Relaxed structures: GaAs0.5625Sb0.4375/In0.3125Al0.6875P on GaAs(001)

Each layer is strained to the substrate's lattice, and an alloy is one quasirandom cell.

A superlattice of the two layers (Al15As15Ga24In9P24Sb9), relaxed in r2SCAN:
96
Lattice="7.9917 0 0 0 7.9917 0 0 0 34.6595" pbc="T T T"
Ga 0.091 0.005 0.74
Ga 3.895 7.97 0.817
Ga 0.022 3.989 0.865
Ga 3.978 4.008 0.912
Sb 6.015 0.005 2.296
As 1.98 3.998 2.316
As 6.015 3.968 2.314
As 1.966 7.99 2.285
Ga 1.987 1.996 3.724
Ga 1.935 5.999 3.689
Ga 6.092 5.896 3.793
Ga 5.995 2.069 3.859
As 0.044 2.01 5.216
As 3.94 2.014 5.218
As 0.058 5.98 5.226
Sb 3.971 5.987 5.276
Ga 0.069 0.004 6.632
Ga 0.089 3.991 6.648
Ga 3.903 0.124 6.752
Ga 3.887 3.881 6.769
As 1.949 0.038 8.202
Sb 6.021 0.049 8.234
As 1.947 3.959 8.208
Sb 6.023 3.955 8.235
Ga 1.981 5.984 9.574
Ga 1.907 2.011 9.687
Ga 5.983 6.002 9.786
Ga 6.122 1.999 9.912
As 0.083 2.017 11.318
Sb 3.952 2.017 11.3
Sb 0.052 5.993 11.312
Sb 3.92 5.974 11.303
Ga 0.106 0.116 12.816
Ga 3.87 0.005 12.887
Ga 0.027 3.899 12.864
Ga 3.981 3.989 12.969
Sb 5.999 0.037 14.342
As 6.029 3.948 14.325
As 1.969 3.959 14.346
As 1.972 0.058 14.379
Ga 1.916 5.99 15.693
Ga 6.093 5.889 15.788
Ga 2.012 2.03 15.861
Ga 5.96 2.094 15.925
As 0.044 5.975 17.21
As 0.01 2.019 17.254
Sb 3.966 5.892 17.262
As 3.968 2.125 17.362
In 3.971 0.055 18.925
In 0.051 4.011 18.895
In 0.029 7.978 18.856
Al 3.949 3.946 18.988
P 5.919 4.077 20.295
P 2.075 3.977 20.449
P 6.015 7.907 20.374
P 1.98 0.01 20.489
Al 5.983 5.977 21.711
Al 1.998 1.997 21.801
In 6.003 2.013 21.771
Al 2.012 5.987 21.765
P 4.021 5.993 23.073
P 7.97 5.979 23.058
P 0.095 2.002 23.212
P 3.909 1.993 23.2
Al 4.003 4.027 24.436
Al 7.988 4.03 24.447
Al 4.004 7.956 24.443
Al 7.986 7.949 24.452
P 2.004 4.108 25.709
P 2.012 7.878 25.732
P 5.992 3.995 25.778
P 5.98 7.987 25.8
In 2.02 2.01 27.13
Al 5.978 2.008 27.134
Al 2.016 5.979 27.128
Al 5.98 5.979 27.123
P 0.009 5.995 28.384
P 7.892 1.989 28.503
P 3.99 5.898 28.467
P 4.102 2.09 28.589
Al 4.007 4.034 29.952
In 7.987 4.031 29.97
In 0.008 7.949 29.987
In 3.997 7.95 29.972
P 2.107 4.002 31.399
P 5.888 4.122 31.384
P 5.992 7.869 31.494
P 2.009 7.987 31.544
Al 2.029 2.042 32.777
In 5.962 2.025 32.807
Al 2.019 5.949 32.794
Al 5.975 5.967 32.855
P 0.023 5.948 34.125
P 0.112 2.04 34.158
P 3.881 2.019 34.244
P 3.973 5.963 34.174
